Relaxed surfaces of RuInNi2O6 (R3)

Miller indices refer to the conventional cell with roughly a = 5.2 Å, c = 13.9 Å. A slab's termination, or an adsorbate's site, needn't be the most stable one. Unless it was free, the lattice is the bulk crystal's, which may come from another functional.

A (0001) slab (3 In, 6 Ni, 18 O and 3 Ru atoms, net moment 3.2 μB), relaxed in r2SCAN+U with the first 10 atoms held:
30
Lattice="5.1738 0 0 -2.5869 4.4806 0 0 0 27.7124" pbc="T T F"
In 0 2.987 11.851
O 1.501 0.069 12.713
O 4.364 1.266 12.713
O 1.896 3.146 12.713
Ni 2.587 1.494 13.615
Ru 0 0 14.027
O 3.474 0.097 14.95
O 0.934 1.423 14.95
O 3.352 2.96 14.95
Ni 0 2.987 15.861
O 1.993 0.09 8.044
O 4.1 1.681 8.044
O 1.668 2.71 8.044
In 0 0 8.276
Ni 0 2.987 9.041
Ru 2.587 1.494 9.246
O 0.846 1.504 10.228
O -1.708 2.997 10.228
O 0.862 4.461 10.228
Ni 0 0 11.293
In 2.587 1.494 16.533
O -0.673 1.622 17.339
O 1.519 3.087 17.339
O -0.846 4.253 17.339
Ni 0 0 18.413
Ru 0 2.987 18.645
O 0.78 1.531 19.572
O -1.651 3.04 19.572
O 0.871 4.39 19.572
Ni 2.587 1.494 20.016

A (10-14) slab (4 In, 8 Ni, 24 O and 4 Ru atoms, net moment 6 μB), relaxed in r2SCAN+U with the first 18 atoms held:
40
Lattice="5.1738 0 0 0 7.5653 0 0 0 25.2645" pbc="T T F"
O 4.483 0.253 10.668
O 0.887 4.033 10.772
Ni 0 2.112 10.97
Ni 0 5.849 11.029
In 2.587 7.416 11.446
Ru 2.587 3.544 11.561
O 1.777 1.738 11.822
O 3.352 5.311 11.765
O 4.088 2.684 12.557
O 0.934 6.525 12.708
O 1.896 3.792 13.417
O 3.474 0.006 13.521
Ni 2.587 5.65 13.719
Ni 2.587 1.822 13.778
In 0 3.389 14.195
Ru 0 7.082 14.31
O 0.766 1.284 14.514
O 4.364 5.277 14.571
O 0.924 7.124 7.408
O 1.955 4.14 7.862
O 3.389 0.549 8.202
Ni 2.444 6.051 8.257
Ni 2.527 2.318 8.407
Ru 5.063 0.014 8.741
In 0.096 3.945 8.715
O 0.665 1.879 8.927
O 4.254 5.722 8.963
O 1.435 6.688 9.863
O 3.528 3.008 9.968
O 1.482 6.185 15.312
O 3.513 2.472 15.45
O 0.838 3.532 16.296
O 4.565 7.309 16.29
Ni 5.068 5.263 16.444
Ni 0.06 1.665 16.515
In 2.607 6.983 16.83
Ru 2.696 3.025 17.059
O 3.267 4.918 17.267
O 1.805 1.249 17.352
O 4.086 2.394 17.996

A (10-17) slab (6 In, 12 Ni, 36 O and 6 Ru atoms, net moment 6.6 μB), relaxed in r2SCAN+U with the first 24 atoms held:
60
Lattice="5.1738 0 0 -2.5869 11.4388 0 0 0 26.1046" pbc="T T F"
O 1.777 2.409 11.137
In 2.587 0.486 11.226
Ni 2.587 10.303 11.197
O -1.7 8.48 11.384
O 4.088 3.503 11.622
Ni 2.587 6.662 12.038
O 0.766 9.959 12.041
O 1.896 4.785 12.191
Ru 0 8.194 12.267
O -1.653 11.363 12.664
Ni 2.587 2.96 13.015
In 0 4.581 13.044
O -0.81 6.504 12.955
O 3.474 1.136 13.202
O 1.501 7.598 13.44
O 0.766 2.615 13.859
Ni 0 10.757 13.856
O -0.691 8.881 14.01
Ru 0 0.851 14.086
O 3.521 4.02 14.482
Ni 0 7.055 14.833
O 1.777 10.599 14.773
In 2.587 8.677 14.862
O 0.887 5.231 15.02
O -1.637 10.449 7.37
O 3.486 0.165 7.843
Ni 2.601 1.809 8.011
O 0.776 1.643 8.405
Ni -0.048 9.778 8.419
O -0.548 7.804 8.527
Ru 2.603 11.348 8.61
O 3.426 3.155 9.035
O 1.738 9.614 9.303
In 2.786 7.871 9.402
Ni 0.018 6.188 9.512
O 0.922 4.468 9.589
O -1.081 10.754 9.87
Ni -0.02 2.608 10.064
O 3.326 5.891 10.142
O 4.484 0.674 10.398
Ru 2.554 4.079 10.437
O 0.955 7.277 10.867
O 1.483 0.231 15.261
Ni 0.015 3.416 15.617
O 3.457 6.682 15.806
O 4.547 1.534 15.916
Ru 2.601 4.871 16.005
O 0.861 8.114 16.347
In 2.596 1.389 16.536
O 1.718 3.213 16.6
Ni 2.47 11.099 16.583
O -1.782 9.409 16.825
O 4.131 4.275 17.068
Ni 2.589 7.693 17.537
O 0.675 11.038 17.497
In -0.073 5.962 17.611
O 1.939 5.774 17.659
Ru 0.064 9.179 17.734
O -0.855 7.615 18.492
O 1.471 8.801 18.774

A (01-15) slab (5 In, 10 Ni, 30 O and 5 Ru atoms, net moment 5 μB), relaxed in r2SCAN+U with the first 20 atoms held:
50
Lattice="5.1738 0 0 2.5869 8.7926 0 0 0 26.3976" pbc="T T F"
O 4.483 0.541 10.948
Ni 5.174 5.873 11.34
Ru 5.174 2.368 11.359
O 6.108 4.064 11.392
O 4.364 7.737 11.94
O 3.474 2.938 12.092
O 6.675 6.72 12.572
Ni 2.587 8.406 12.586
In 2.587 4.938 12.665
O 0.766 1.564 12.946
O 4.483 5.528 13.313
Ni 2.587 2.068 13.705
Ru 5.174 7.355 13.724
O 3.521 0.259 13.757
O 1.777 3.931 14.306
O 3.474 7.925 14.457
O 4.088 2.914 14.938
In 5.174 1.133 15.03
Ni 5.174 4.601 14.951
O 5.939 6.551 15.311
O 6.792 6.762 7.207
O 4.125 5.816 7.587
Ni 5.168 7.434 7.895
O 3.334 0.294 8.35
O 1.936 4.33 8.524
Ru 2.538 6.203 8.668
In 5.097 4.51 8.816
O 3.494 7.963 8.888
Ni 5.05 0.833 9.014
O 4.364 2.719 9.526
O 5.986 6.592 9.659
O 1.463 1.764 10.181
Ni 2.585 3.427 10.192
In 5.129 8.754 10.28
O 3.502 5.278 10.392
O 1.853 1.726 15.76
Ru 2.594 3.541 16.087
Ni 2.6 7.03 16.076
O 3.55 5.271 16.161
O 4.252 0.116 16.648
O 5.998 4.143 16.905
In 5.196 6.162 17.319
O 4.07 7.885 17.391
Ni 2.468 0.9 17.541
O 3.306 2.832 17.677
Ni 5.121 2.955 18.096
O 7.026 6.686 18.097
Ru 7.558 8.53 18.366
O 0.782 1.376 18.539
O 3.483 0.289 19.186
